Relaxed structures from a DFT study of an adlayer of Cp on W(110)

They can include metastable forms and reference structures, such as a clean host or a free molecule. Learned potentials proposed many of the starting structures, and made any amorphous part.

A slab (C30H30W100), relaxed in rev-vdW-DF2 with the first 50 atoms held:
160
Lattice="13.7347 0 0 -4.5782 12.9492 0 0 0 25" pbc="T T F"
W 0 0 6
W 2.747 0 6
W 5.494 0 6
W 8.241 0 6
W 10.988 0 6
W -0.916 2.59 6
W 1.831 2.59 6
W 4.578 2.59 6
W 7.325 2.59 6
W 10.072 2.59 6
W -1.831 5.18 6
W 0.916 5.18 6
W 3.663 5.18 6
W 6.41 5.18 6
W 9.156 5.18 6
W -2.747 7.769 6
W 0 7.769 6
W 2.747 7.769 6
W 5.494 7.769 6
W 8.241 7.769 6
W -3.663 10.359 6
W -0.916 10.359 6
W 1.831 10.359 6
W 4.578 10.359 6
W 7.325 10.359 6
W 0.916 1.295 8.243
W 3.663 1.295 8.243
W 6.41 1.295 8.243
W 9.157 1.295 8.243
W 11.903 1.295 8.243
W 0 3.885 8.243
W 2.747 3.885 8.243
W 5.494 3.885 8.243
W 8.241 3.885 8.243
W 10.988 3.885 8.243
W -0.916 6.475 8.243
W 1.831 6.475 8.243
W 4.578 6.475 8.243
W 7.325 6.475 8.243
W 10.072 6.475 8.243
W -1.831 9.064 8.243
W 0.916 9.064 8.243
W 3.663 9.064 8.243
W 6.409 9.064 8.243
W 9.157 9.064 8.243
W -2.747 11.654 8.243
W 0 11.654 8.243
W 2.747 11.654 8.243
W 5.494 11.654 8.243
W 8.241 11.654 8.243
W 9.164 5.186 10.422
W 5.487 7.782 10.441
W 2.748 0 10.5
W 5.486 0.009 10.452
W 10.988 0.015 10.482
W -0.894 2.574 10.471
W 1.821 2.575 10.473
W 4.585 2.603 10.479
W 7.321 2.59 10.497
W 10.084 2.579 10.473
W -1.813 5.182 10.496
W 0.922 5.18 10.493
W 3.678 5.16 10.504
W 6.404 5.179 10.503
W -2.728 7.782 10.485
W 0.021 7.765 10.501
W 2.75 7.76 10.471
W 8.234 7.767 10.505
W 4.587 10.347 10.478
W 10.075 10.344 10.464
W -0.918 10.365 10.461
W 1.821 10.365 10.496
W 7.334 10.367 10.509
W 3.662 12.932 10.486
W 9.152 12.94 10.512
W 6.431 1.304 12.622
W 2.783 3.877 12.638
W 8.242 3.883 12.616
W 10.984 3.86 12.563
W 4.608 6.476 12.634
W 7.3 6.454 12.597
W 0.985 9.02 12.621
W 2.783 11.627 12.646
W 8.271 11.591 12.642
W 3.638 1.241 12.661
W 0.01 3.877 12.72
W 10.062 6.383 12.7
W -0.907 6.504 12.747
W -1.841 9.016 12.678
W 9.205 9.008 12.73
W 3.705 9.105 12.668
W -2.746 11.595 12.69
W 0.073 11.62 12.747
W 5.519 11.7 12.73
W 0.961 1.284 12.798
W 9.154 1.313 12.818
W 11.927 1.292 12.763
W 1.888 6.467 12.751
W 6.429 9.023 12.793
W 5.578 3.823 13.094
C 4.086 0.26 14.642
C 11.989 3.116 14.587
C 2.51 5.117 14.637
C 3.306 6.377 14.645
C 10.592 8.668 14.649
C 4.819 9.254 14.644
C 4.273 10.687 14.581
C 2.573 0.389 14.659
C 7.393 1.119 14.667
C 6.47 2.346 14.702
C 8.774 3.016 14.673
C 7.373 3.543 14.714
C -2.237 6.448 14.713
C 9.499 7.666 14.729
C -1.828 7.881 14.674
C 6.632 10.777 14.659
C -0.322 1.298 14.793
C 0.494 2.552 14.756
C -0.408 3.705 14.825
C 3.498 3.995 14.8
C -1.381 11.054 14.759
C 5.424 11.588 14.844
C -2.541 11.948 14.824
C 8.778 1.565 14.914
C 11.993 1.663 14.882
H 11.133 3.72 14.914
C 4.728 6.014 14.858
C 10.059 6.346 14.912
C 6.305 9.332 14.881
C -0.128 11.793 14.881
H 7.604 11.158 15.028
C 4.819 4.568 15.066
H 2.906 7.263 15.149
H 3.342 10.922 15.123
H 7.051 0.227 15.206
H 4.651 0.997 15.211
H 9.5 3.604 15.228
H 1.595 5.064 15.23
H -1.589 5.7 15.172
H 8.524 7.907 15.156
H -1.407 10.06 15.184
H 0.024 0.411 15.324
H 1.426 2.629 15.307
H 4.302 8.529 15.281
H -3.216 9.525 15.323
H 2.214 1.109 15.4
H 3.212 3.104 15.366
H 5.396 6.687 15.402
H -1.072 8.194 15.406
H 5.715 2.281 15.495
H 7.224 4.33 15.458
H 9.555 5.548 15.455
H -3.346 11.751 15.539
H 11.334 1.195 15.614
H -0.25 4.459 15.604
H 0.619 11.502 15.625
H 5.373 12.406 15.558
H 9.365 1.153 15.738
H 6.742 8.798 15.732
H 5.367 4.206 15.943

A slab (C30H30W100), relaxed in rev-vdW-DF2 with the first 50 atoms held:
160
Lattice="13.7347 0 0 -4.5782 12.9492 0 0 0 25" pbc="T T F"
W 0 0 6
W 2.747 0 6
W 5.494 0 6
W 8.241 0 6
W 10.988 0 6
W -0.916 2.59 6
W 1.831 2.59 6
W 4.578 2.59 6
W 7.325 2.59 6
W 10.072 2.59 6
W -1.831 5.18 6
W 0.916 5.18 6
W 3.663 5.18 6
W 6.41 5.18 6
W 9.156 5.18 6
W -2.747 7.769 6
W 0 7.769 6
W 2.747 7.769 6
W 5.494 7.769 6
W 8.241 7.769 6
W -3.663 10.359 6
W -0.916 10.359 6
W 1.831 10.359 6
W 4.578 10.359 6
W 7.325 10.359 6
W 0.916 1.295 8.243
W 3.663 1.295 8.243
W 6.41 1.295 8.243
W 9.157 1.295 8.243
W 11.903 1.295 8.243
W 0 3.885 8.243
W 2.747 3.885 8.243
W 5.494 3.885 8.243
W 8.241 3.885 8.243
W 10.988 3.885 8.243
W -0.916 6.475 8.243
W 1.831 6.475 8.243
W 4.578 6.475 8.243
W 7.325 6.475 8.243
W 10.072 6.475 8.243
W -1.831 9.064 8.243
W 0.916 9.064 8.243
W 3.663 9.064 8.243
W 6.409 9.064 8.243
W 9.157 9.064 8.243
W -2.747 11.654 8.243
W 0 11.654 8.243
W 2.747 11.654 8.243
W 5.494 11.654 8.243
W 8.241 11.654 8.243
W 10.985 7.755 10.429
W 7.329 10.373 10.428
W 0.019 0.009 10.493
W 5.511 0 10.461
W 8.23 -0.001 10.468
W 10.993 0.005 10.499
W 1.817 2.602 10.463
W 4.578 2.59 10.48
W 7.339 2.578 10.463
W 10.077 2.583 10.485
W 12.814 2.596 10.485
W 0.926 5.179 10.468
W 3.645 5.18 10.461
W 6.409 5.183 10.482
W 9.138 5.17 10.494
W 11.899 5.174 10.499
W 0.012 7.763 10.482
W 2.743 7.771 10.511
W 5.498 7.764 10.503
W 8.246 7.763 10.51
W -0.919 10.364 10.503
W 1.835 10.357 10.511
W 4.566 10.365 10.482
W 10.067 10.365 10.51
W -1.83 12.945 10.481
W 3.683 1.285 12.59
W 5.474 3.894 12.591
W -0.911 6.47 12.599
W -1.84 9.021 12.619
W 6.421 9.107 12.613
W 9.157 9.064 12.595
W 5.489 11.658 12.597
W 0.927 1.239 12.657
W 6.404 1.313 12.697
W 9.174 1.278 12.732
W 11.945 1.3 12.721
W -0.017 3.898 12.731
W 2.753 3.865 12.697
W 8.229 3.94 12.658
W 10.947 3.876 12.721
W 1.83 6.447 12.741
W 4.629 6.476 12.674
W 10.098 6.515 12.729
W 8.215 11.612 12.727
W -0.052 11.652 12.674
W 2.748 11.68 12.743
W 0.915 9.06 12.82
W 3.666 9.066 12.822
W 7.292 6.436 12.884
W -2.714 11.694 12.878
C -0.209 1.016 14.649
C 0.052 5.537 14.612
C 4.519 12.583 14.611
C 0.994 0.093 14.691
C 12.323 0.157 14.724
C 9.363 4.153 14.65
C 10.569 5.007 14.726
C 8.164 5.08 14.694
C 5.747 7.08 14.689
C 4.252 7.396 14.699
C 6.405 8.435 14.74
C -1.817 9.672 14.749
C 0.322 10.74 14.7
C -1.176 11.035 14.689
C 6.856 0.242 14.75
C 7.684 1.467 14.752
C 1.477 3.712 14.751
C 2.297 4.943 14.75
C 1.4 6.121 14.845
C 8.736 6.46 14.783
C -0.754 8.674 14.775
C 5.354 9.448 14.766
C 9.583 11.66 14.779
C 3.167 12.007 14.846
C 9.095 1.083 14.864
C 0.062 4.088 14.862
C 10.186 6.393 14.926
C 4.038 8.835 14.938
C 0.554 9.303 14.939
C 8.134 11.721 14.925
H -0.837 6.064 14.976
H 5.403 12.051 14.978
H 5.88 0.254 15.239
H 11.406 0.532 15.182
H 7.322 2.39 15.205
H 1.843 2.792 15.206
H 11.483 4.628 15.188
H 3.273 4.938 15.238
H -0.948 7.718 15.245
H 5.562 10.4 15.238
H -0.167 1.87 15.322
H 9.318 3.299 15.323
H 3.615 6.73 15.276
H -3.648 10.884 15.347
H 0.95 11.413 15.279
H 1.78 0.385 15.399
H 7.375 4.792 15.4
H 8.238 7.235 15.36
H 7.277 8.622 15.372
H -2.689 9.479 15.379
H 6.014 6.346 15.463
H 10.751 7.106 15.528
H 7.57 11.004 15.522
H -1.454 11.766 15.461
H 9.782 1.559 15.566
H -0.619 3.609 15.569
H 1.552 6.877 15.622
H 3.011 11.256 15.627
H 1.264 8.955 15.694
H 3.339 9.192 15.7

A slab (C35H35W100), relaxed in rev-vdW-DF2 with the first 50 atoms held:
170
Lattice="13.7347 0 0 -4.5782 12.9492 0 0 0 25" pbc="T T F"
W 0 0 6
W 2.747 0 6
W 5.494 0 6
W 8.241 0 6
W 10.988 0 6
W -0.916 2.59 6
W 1.831 2.59 6
W 4.578 2.59 6
W 7.325 2.59 6
W 10.072 2.59 6
W -1.831 5.18 6
W 0.916 5.18 6
W 3.663 5.18 6
W 6.41 5.18 6
W 9.156 5.18 6
W -2.747 7.769 6
W 0 7.769 6
W 2.747 7.769 6
W 5.494 7.769 6
W 8.241 7.769 6
W -3.663 10.359 6
W -0.916 10.359 6
W 1.831 10.359 6
W 4.578 10.359 6
W 7.325 10.359 6
W 0.916 1.295 8.243
W 3.663 1.295 8.243
W 6.41 1.295 8.243
W 9.157 1.295 8.243
W 11.903 1.295 8.243
W 0 3.885 8.243
W 2.747 3.885 8.243
W 5.494 3.885 8.243
W 8.241 3.885 8.243
W 10.988 3.885 8.243
W -0.916 6.475 8.243
W 1.831 6.475 8.243
W 4.578 6.475 8.243
W 7.325 6.475 8.243
W 10.072 6.475 8.243
W -1.831 9.064 8.243
W 0.916 9.064 8.243
W 3.663 9.064 8.243
W 6.409 9.064 8.243
W 9.157 9.064 8.243
W -2.747 11.654 8.243
W 0 11.654 8.243
W 2.747 11.654 8.243
W 5.494 11.654 8.243
W 8.241 11.654 8.243
W 5.494 0.012 10.432
W -2.739 7.763 10.442
W -3.656 10.377 10.445
W 2.733 0.001 10.473
W 13.721 0.003 10.505
W -0.903 2.581 10.508
W 1.829 2.615 10.492
W 4.562 2.59 10.488
W 7.33 2.583 10.507
W 10.096 2.585 10.498
W -1.818 5.188 10.477
W 0.937 5.19 10.492
W 3.672 5.191 10.511
W 6.426 5.151 10.457
W 9.161 5.184 10.465
W -0.005 7.781 10.48
W 2.728 7.787 10.46
W 5.486 7.763 10.502
W 8.226 7.763 10.483
W 4.588 10.335 10.488
W 7.295 10.346 10.485
W -0.919 10.365 10.488
W 1.838 10.353 10.466
W 3.67 12.931 10.468
W 6.412 12.941 10.505
W 3.688 1.355 12.634
W 10.978 3.869 12.613
W 4.587 6.495 12.599
W 7.333 6.462 12.647
W -1.816 9.096 12.642
W 9.167 9.063 12.56
W 0.044 11.672 12.589
W 2.735 11.69 12.598
W 8.256 11.672 12.622
W 9.143 1.24 12.662
W 0.936 1.3 12.674
W 6.385 1.296 12.696
W 5.542 3.931 12.724
W -0.907 6.458 12.676
W 1.826 6.496 12.681
W 10.094 6.523 12.743
W 3.643 9.032 12.694
W 0.033 3.893 12.761
W 8.312 3.877 12.769
W 0.917 9.089 12.793
W -2.762 11.622 12.807
W 5.466 11.574 12.776
W 2.775 3.861 12.858
W 6.465 8.989 12.941
W 11.88 1.295 12.959
C 4.843 1.566 14.597
C 11.001 2.809 14.644
C 9.757 8.245 14.612
C -1.676 10.39 14.627
C 3.788 11.089 14.591
C 9.465 11.788 14.624
C 10.312 1.498 14.696
C 6.016 2.448 14.675
C 3.645 2.481 14.664
C 9.936 3.849 14.651
C -0.613 5.379 14.7
C 0.431 6.432 14.669
C 8.372 6.361 14.69
C 7.455 7.558 14.7
C 8.357 8.75 14.653
C -0.915 9.09 14.686
C -0.637 11.456 14.691
C -3.255 12.888 14.662
C 8.866 1.745 14.804
C 4.193 3.871 14.78
C 1.463 4.317 14.812
C 1.751 5.776 14.79
C 4.787 8.995 14.837
C 3.49 9.65 14.804
C 0.667 10.82 14.754
C 8.139 12.454 14.78
C 0.622 1.199 14.88
C 8.647 3.211 14.875
C 5.627 3.82 14.919
C 0.029 4.101 14.919
C 9.778 6.804 14.862
C 0.513 9.379 14.912
C 5.832 10.05 14.897
C 5.184 11.37 14.906
H 3.082 11.885 14.884
C 12.945 0.921 15.007
H 6.903 2.055 15.14
H -1.604 5.563 15.119
H 10.489 8.844 15.143
H 10.167 4.736 15.225
H 9.589 10.901 15.246
H -2.334 12.79 15.229
H 4.837 0.714 15.282
H 10.684 0.713 15.346
H 3.695 4.671 15.321
H 8.041 5.498 15.265
H 0.276 7.314 15.266
H -1.359 8.27 15.259
H 1.473 11.339 15.258
H -0.791 12.317 15.339
H 8.31 1.047 15.439
H 2.888 2.144 15.376
H 11.773 3.027 15.372
H 4.892 8.042 15.357
H 8.222 9.571 15.354
H -2.459 10.434 15.393
H 7.375 11.937 15.354
H 1.087 1.974 15.481
H 2.021 3.679 15.49
H 6.199 4.548 15.491
H 2.48 6.213 15.485
H 6.685 7.511 15.476
H 2.717 9.317 15.488
H -0.363 3.353 15.6
H 6.659 9.93 15.593
H 7.999 3.633 15.65
H 10.387 6.433 15.696
H 1.068 8.852 15.691
H 5.438 12.104 15.673
H 12.396 1.423 15.803

A slab (C35H35W100), relaxed in rev-vdW-DF2 with the first 50 atoms held:
170
Lattice="13.7347 0 0 -4.5782 12.9492 0 0 0 25" pbc="T T F"
W 0 0 6
W 2.747 0 6
W 5.494 0 6
W 8.241 0 6
W 10.988 0 6
W -0.916 2.59 6
W 1.831 2.59 6
W 4.578 2.59 6
W 7.325 2.59 6
W 10.072 2.59 6
W -1.831 5.18 6
W 0.916 5.18 6
W 3.663 5.18 6
W 6.41 5.18 6
W 9.156 5.18 6
W -2.747 7.769 6
W 0 7.769 6
W 2.747 7.769 6
W 5.494 7.769 6
W 8.241 7.769 6
W -3.663 10.359 6
W -0.916 10.359 6
W 1.831 10.359 6
W 4.578 10.359 6
W 7.325 10.359 6
W 0.916 1.295 8.243
W 3.663 1.295 8.243
W 6.41 1.295 8.243
W 9.157 1.295 8.243
W 11.903 1.295 8.243
W 0 3.885 8.243
W 2.747 3.885 8.243
W 5.494 3.885 8.243
W 8.241 3.885 8.243
W 10.988 3.885 8.243
W -0.916 6.475 8.243
W 1.831 6.475 8.243
W 4.578 6.475 8.243
W 7.325 6.475 8.243
W 10.072 6.475 8.243
W -1.831 9.064 8.243
W 0.916 9.064 8.243
W 3.663 9.064 8.243
W 6.409 9.064 8.243
W 9.157 9.064 8.243
W -2.747 11.654 8.243
W 0 11.654 8.243
W 2.747 11.654 8.243
W 5.494 11.654 8.243
W 8.241 11.654 8.243
W 7.311 10.358 10.411
W 5.505 0.011 10.454
W 8.232 0.013 10.498
W 10.978 0.01 10.489
W 1.835 2.599 10.471
W 4.554 2.608 10.472
W 7.325 2.59 10.457
W 10.085 2.585 10.492
W 12.815 2.58 10.462
W 0.924 5.19 10.503
W 3.649 5.18 10.469
W 6.418 5.199 10.457
W 9.145 5.169 10.491
W 11.896 5.174 10.515
W -2.729 7.736 10.455
W 0.007 7.783 10.483
W 2.744 7.79 10.478
W 5.496 7.773 10.49
W 8.252 7.765 10.505
W 10.073 10.349 10.489
W -0.922 10.359 10.495
W 1.84 10.363 10.504
W 4.562 10.376 10.495
W -4.569 12.941 10.498
W -1.85 12.932 10.471
W 3.648 1.334 12.616
W -0.027 3.857 12.612
W 5.457 3.926 12.607
W 8.239 3.92 12.644
W 1.812 6.482 12.638
W 4.633 6.518 12.646
W -1.849 9.05 12.631
W 6.418 9.116 12.648
W 9.155 9.066 12.592
W 8.206 11.571 12.61
W -0.014 11.682 12.608
W 5.497 11.678 12.622
W 0.899 1.204 12.656
W 9.106 1.293 12.727
W 6.358 1.358 12.677
W 10.94 3.871 12.736
W 10.093 6.51 12.743
W 11.932 1.286 12.792
W -0.87 6.478 12.794
W 7.304 6.453 12.824
W 0.911 9.136 12.813
W 3.637 9.076 12.808
W 2.762 11.743 12.776
W -2.721 11.639 12.916
W 2.686 3.937 12.95
C 4.423 12.601 14.475
C 5.021 1.428 14.586
C 5.889 2.647 14.581
C 5.772 7.192 14.646
C -0.134 1.149 14.652
C 1.057 4.072 14.662
C 9.243 4.181 14.665
C -0.379 4.411 14.749
C 10.438 5.037 14.736
C 8.058 5.116 14.665
C 1.824 5.35 14.655
C 0.805 6.455 14.697
C 4.26 7.409 14.654
C -0.946 8.98 14.739
C -1.919 10.127 14.681
C 0.338 10.934 14.709
C -1.097 11.38 14.66
C 9.078 11.705 14.743
H 5.377 12.046 14.66
C -3.756 12.9 14.665
C 3.631 1.888 14.809
C 5.014 3.809 14.817
C 8.626 6.492 14.767
C 6.353 8.573 14.795
C 5.254 9.507 14.849
C 7.699 12.166 14.825
C 12.223 0.69 14.912
C -0.528 5.876 14.896
C 10.065 6.423 14.932
C 3.967 8.829 14.939
C 0.423 9.493 14.931
C 9.057 1.03 15.03
C 3.651 3.336 14.99
H 5.349 0.533 15.115
H 10.01 1.545 15.125
H 6.869 2.627 15.061
C 3.208 11.986 15.072
H 0.185 2.003 15.247
H 11.321 4.663 15.235
H 3.666 6.69 15.218
H 1.033 11.574 15.236
H 1.369 3.259 15.318
H 9.191 3.325 15.336
H -0.983 3.719 15.341
H 7.246 4.83 15.338
H 1.081 7.333 15.273
H 8.118 7.28 15.313
H -1.259 8.106 15.304
H 5.378 10.47 15.33
H 9.356 10.826 15.326
H 3.156 10.914 15.252
H 2.946 1.281 15.404
H 5.361 4.673 15.386
H 2.605 5.473 15.41
H 6.078 6.454 15.4
H 7.228 8.768 15.42
H -2.747 10.046 15.391
H 7 11.541 15.38
H -1.322 12.187 15.364
H 1.577 0.048 15.457
H 10.632 7.142 15.522
H 11.677 1.152 15.744
H -1.167 6.281 15.688
H 1.062 9.112 15.737
H 3.242 9.096 15.715
H 3.086 3.75 15.829
C 8.076 1.099 16.073
C 2.753 12.889 16.096
H 7.975 1.925 16.778
H 1.971 12.663 16.823

A slab (C40H40W100), relaxed in rev-vdW-DF2 with the first 50 atoms held:
180
Lattice="13.7347 0 0 -4.5782 12.9492 0 0 0 25" pbc="T T F"
W 0 0 6
W 2.747 0 6
W 5.494 0 6
W 8.241 0 6
W 10.988 0 6
W -0.916 2.59 6
W 1.831 2.59 6
W 4.578 2.59 6
W 7.325 2.59 6
W 10.072 2.59 6
W -1.831 5.18 6
W 0.916 5.18 6
W 3.663 5.18 6
W 6.41 5.18 6
W 9.156 5.18 6
W -2.747 7.769 6
W 0 7.769 6
W 2.747 7.769 6
W 5.494 7.769 6
W 8.241 7.769 6
W -3.663 10.359 6
W -0.916 10.359 6
W 1.831 10.359 6
W 4.578 10.359 6
W 7.325 10.359 6
W 0.916 1.295 8.243
W 3.663 1.295 8.243
W 6.41 1.295 8.243
W 9.157 1.295 8.243
W 11.903 1.295 8.243
W 0 3.885 8.243
W 2.747 3.885 8.243
W 5.494 3.885 8.243
W 8.241 3.885 8.243
W 10.988 3.885 8.243
W -0.916 6.475 8.243
W 1.831 6.475 8.243
W 4.578 6.475 8.243
W 7.325 6.475 8.243
W 10.072 6.475 8.243
W -1.831 9.064 8.243
W 0.916 9.064 8.243
W 3.663 9.064 8.243
W 6.409 9.064 8.243
W 9.157 9.064 8.243
W -2.747 11.654 8.243
W 0 11.654 8.243
W 2.747 11.654 8.243
W 5.494 11.654 8.243
W 8.241 11.654 8.243
W 4.591 2.604 10.441
W 0.923 12.937 10.44
W 2.734 -0.001 10.474
W 13.732 0.001 10.501
W -0.902 2.564 10.482
W 1.814 2.589 10.489
W 7.326 2.591 10.482
W 10.085 2.58 10.467
W -1.816 5.171 10.483
W 0.911 5.188 10.514
W 3.656 5.174 10.5
W 6.408 5.19 10.511
W 9.16 5.196 10.45
W -2.735 7.767 10.494
W 0.026 7.775 10.492
W 2.755 7.755 10.503
W 5.497 7.771 10.483
W 8.251 7.762 10.478
W 10.064 10.347 10.468
W -0.921 10.361 10.463
W 1.832 10.366 10.476
W 4.569 10.364 10.453
W 7.318 10.37 10.488
W 3.664 12.944 10.488
W 6.402 12.947 10.484
W 3.702 1.305 12.575
W 8.295 3.891 12.608
W 10.994 3.908 12.597
W 6.447 9.064 12.593
W -2.698 11.691 12.633
W 6.427 1.319 12.652
W 11.917 1.263 12.714
W 2.794 3.915 12.65
W 10.054 6.45 12.672
W 4.623 6.494 12.739
W 7.366 6.514 12.726
W -1.803 9.059 12.683
W 0.913 9.05 12.653
W 3.688 9.073 12.71
W 9.162 9.119 12.668
W 2.74 11.609 12.682
W 8.204 11.65 12.715
W 0.021 11.676 12.74
W 9.172 1.295 12.764
W -0.018 3.849 12.752
W 5.485 3.835 12.787
W -0.945 6.464 12.751
W 5.485 11.634 12.754
W 0.94 1.257 12.855
W 1.833 6.441 12.852
H 9.309 11.88 14.523
C 6.681 2.653 14.618
C 12.101 3.428 14.591
C 4.03 4.088 14.649
H 9.893 7.311 14.577
H 10.117 9.511 14.596
C 5.402 9.839 14.615
C 4.415 0.496 14.707
C 3.077 1.053 14.705
C 7.382 1.325 14.66
C 7.775 3.654 14.719
C 2.78 4.915 14.703
C 5.154 5.045 14.719
C 0.418 6.726 14.747
C 0.872 8.137 14.709
C -0.359 8.96 14.668
C 3.133 10.393 14.701
C -1.64 11.631 14.67
C -2.477 12.885 14.676
C 13.207 1.384 14.783
C 11.864 1.974 14.792
C 0.462 2.489 14.798
C 9.027 2.962 14.781
C 3.226 6.326 14.779
H 7.373 7.696 14.754
C -1.508 8.048 14.767
C 4.049 9.25 14.813
C 3.943 11.617 14.753
C 8.828 1.532 14.891
C -0.244 3.764 14.877
H 11.367 4.196 14.883
C 4.664 6.389 14.902
C -1.033 6.681 14.91
C 5.35 11.283 14.873
C -0.211 11.991 14.867
C 9.245 6.524 15.04
H 6.299 9.297 14.975
C 8.674 11.128 15.036
C 9.179 9.777 15.131
H 6.891 0.535 15.228
H 5.188 1.059 15.209
H 9.874 3.45 15.236
H 6.071 4.814 15.239
C 7.838 6.815 15.218
H 2.157 10.367 15.185
H -2.041 10.791 15.242
H 4.052 3.219 15.306
H 7.674 4.565 15.29
H 0.955 6.002 15.347
H 2.674 7.069 15.338
H -2.406 8.336 15.319
H -0.351 9.855 15.275
H 3.572 12.452 15.317
H 13.375 0.5 15.385
H 2.906 1.91 15.351
H 1.372 2.406 15.382
H 5.883 2.727 15.367
H 2.014 4.555 15.395
H 1.644 8.476 15.406
H 11.147 1.613 15.53
H 5.196 7.134 15.482
H 6.022 11.802 15.544
H -3.225 12.865 15.476
H 9.39 0.94 15.616
H 0.036 4.515 15.612
H -1.513 5.961 15.565
H 3.872 8.514 15.596
H 0.401 11.52 15.646
C 9.668 5.826 16.206
C 8.04 11.414 16.277
H 10.669 5.466 16.431
C 8.835 9.275 16.405
C 7.455 6.318 16.488
H 7.59 12.361 16.575
H 9.103 8.307 16.818
H 6.477 6.413 16.954
C 8.577 5.714 17.084
C 8.125 10.277 17.093
H 8.598 5.235 18.061
H 7.734 10.192 18.107

A slab (C40H40W100), relaxed in rev-vdW-DF2 with the first 50 atoms held:
180
Lattice="13.7347 0 0 -4.5782 12.9492 0 0 0 25" pbc="T T F"
W 0 0 6
W 2.747 0 6
W 5.494 0 6
W 8.241 0 6
W 10.988 0 6
W -0.916 2.59 6
W 1.831 2.59 6
W 4.578 2.59 6
W 7.325 2.59 6
W 10.072 2.59 6
W -1.831 5.18 6
W 0.916 5.18 6
W 3.663 5.18 6
W 6.41 5.18 6
W 9.156 5.18 6
W -2.747 7.769 6
W 0 7.769 6
W 2.747 7.769 6
W 5.494 7.769 6
W 8.241 7.769 6
W -3.663 10.359 6
W -0.916 10.359 6
W 1.831 10.359 6
W 4.578 10.359 6
W 7.325 10.359 6
W 0.916 1.295 8.243
W 3.663 1.295 8.243
W 6.41 1.295 8.243
W 9.157 1.295 8.243
W 11.903 1.295 8.243
W 0 3.885 8.243
W 2.747 3.885 8.243
W 5.494 3.885 8.243
W 8.241 3.885 8.243
W 10.988 3.885 8.243
W -0.916 6.475 8.243
W 1.831 6.475 8.243
W 4.578 6.475 8.243
W 7.325 6.475 8.243
W 10.072 6.475 8.243
W -1.831 9.064 8.243
W 0.916 9.064 8.243
W 3.663 9.064 8.243
W 6.409 9.064 8.243
W 9.157 9.064 8.243
W -2.747 11.654 8.243
W 0 11.654 8.243
W 2.747 11.654 8.243
W 5.494 11.654 8.243
W 8.241 11.654 8.243
W 4.589 2.61 10.435
W 0.922 12.94 10.439
W -0.903 2.559 10.482
W 1.809 2.587 10.486
W 7.325 2.595 10.484
W 10.079 2.576 10.465
W -1.825 5.16 10.454
W 0.92 5.178 10.494
W 3.656 5.178 10.498
W 6.407 5.193 10.515
W 9.158 5.201 10.456
W -2.74 7.768 10.493
W 0.019 7.774 10.491
W 2.754 7.756 10.505
W 5.499 7.771 10.487
W 8.254 7.761 10.486
W 10.068 10.338 10.484
W -0.918 10.362 10.464
W 1.831 10.37 10.47
W 4.569 10.365 10.454
W 7.319 10.368 10.491
W -1.847 12.944 10.477
W 3.661 12.946 10.49
W 6.401 12.945 10.485
W 9.153 12.947 10.504
W 3.694 1.316 12.551
W 2.783 3.925 12.639
W 8.29 3.893 12.612
W 10.991 3.907 12.58
W -0.917 6.437 12.647
W 0.901 9.069 12.637
W 6.45 9.064 12.597
W -2.709 11.682 12.644
W 6.417 1.324 12.653
W 11.915 1.261 12.712
W -0.029 3.848 12.745
W 4.617 6.498 12.749
W 7.374 6.514 12.736
W 10.083 6.462 12.693
W 3.692 9.073 12.71
W 9.168 9.116 12.692
W 2.731 11.613 12.681
W 0.017 11.695 12.745
W 8.194 11.652 12.717
W 9.166 1.299 12.769
W 5.471 3.845 12.789
W -1.805 9.052 12.76
W 5.473 11.638 12.756
W 0.956 1.266 12.887
W 1.808 6.447 12.857
H 9.266 11.902 14.531
C 6.653 2.66 14.617
C 12.053 3.442 14.582
H 9.913 7.344 14.624
H 10.055 9.512 14.633
C 5.371 9.836 14.613
C 4.353 0.565 14.655
C 2.98 1.076 14.662
C 7.338 1.324 14.674
C 7.752 3.653 14.722
C 3.977 4.085 14.65
C 2.725 4.918 14.701
C 5.106 5.037 14.729
C 0.259 6.793 14.666
C 0.855 8.15 14.679
C -0.269 9.099 14.707
C 3.101 10.382 14.702
C -1.64 11.649 14.688
C 3.905 11.609 14.75
C -2.523 12.867 14.689
C 13.179 1.412 14.795
C 11.829 1.987 14.789
C 0.421 2.529 14.817
C 8.996 2.951 14.798
C 3.175 6.324 14.785
C -1.223 6.951 14.778
H 7.376 7.698 14.752
C 4.021 9.245 14.817
C 8.786 1.524 14.9
C -0.302 3.795 14.874
H 11.31 4.212 14.852
C 4.618 6.383 14.908
C -1.533 8.392 14.896
C 5.315 11.282 14.869
C -0.225 12.067 14.867
H 6.269 9.295 14.973
C 8.616 11.16 15.041
C 9.256 6.544 15.057
C 9.098 9.8 15.129
H 6.833 0.543 15.244
H 5.087 1.162 15.181
C 7.838 6.811 15.208
H -0.099 10.015 15.247
H 2.124 10.351 15.182
H 2.807 1.92 15.322
H 3.993 3.21 15.302
H 9.846 3.432 15.256
H 7.648 4.568 15.287
H 6.016 4.802 15.26
H 0.69 6.043 15.324
H -2.003 10.799 15.267
H 3.527 12.444 15.311
H 13.351 0.533 15.402
H 1.317 2.463 15.424
H 5.849 2.745 15.358
H 1.946 4.572 15.384
H -1.758 6.23 15.392
H 2.618 7.049 15.363
H 1.665 8.385 15.374
H 11.107 1.618 15.517
H 5.149 7.121 15.5
H -3.261 12.835 15.498
H 9.351 0.925 15.618
H -0.044 4.566 15.597
H 3.846 8.502 15.592
H 5.981 11.796 15.551
H -2.232 8.74 15.668
H 0.398 11.659 15.672
C 9.661 5.837 16.225
C 7.984 11.458 16.279
C 8.736 9.303 16.403
H 10.662 5.487 16.468
C 7.439 6.302 16.469
H 7.551 12.412 16.577
H 8.988 8.331 16.816
H 6.452 6.385 16.919
C 8.555 5.708 17.082
C 8.044 10.316 17.092
H 8.563 5.222 18.057
H 7.651 10.237 18.105
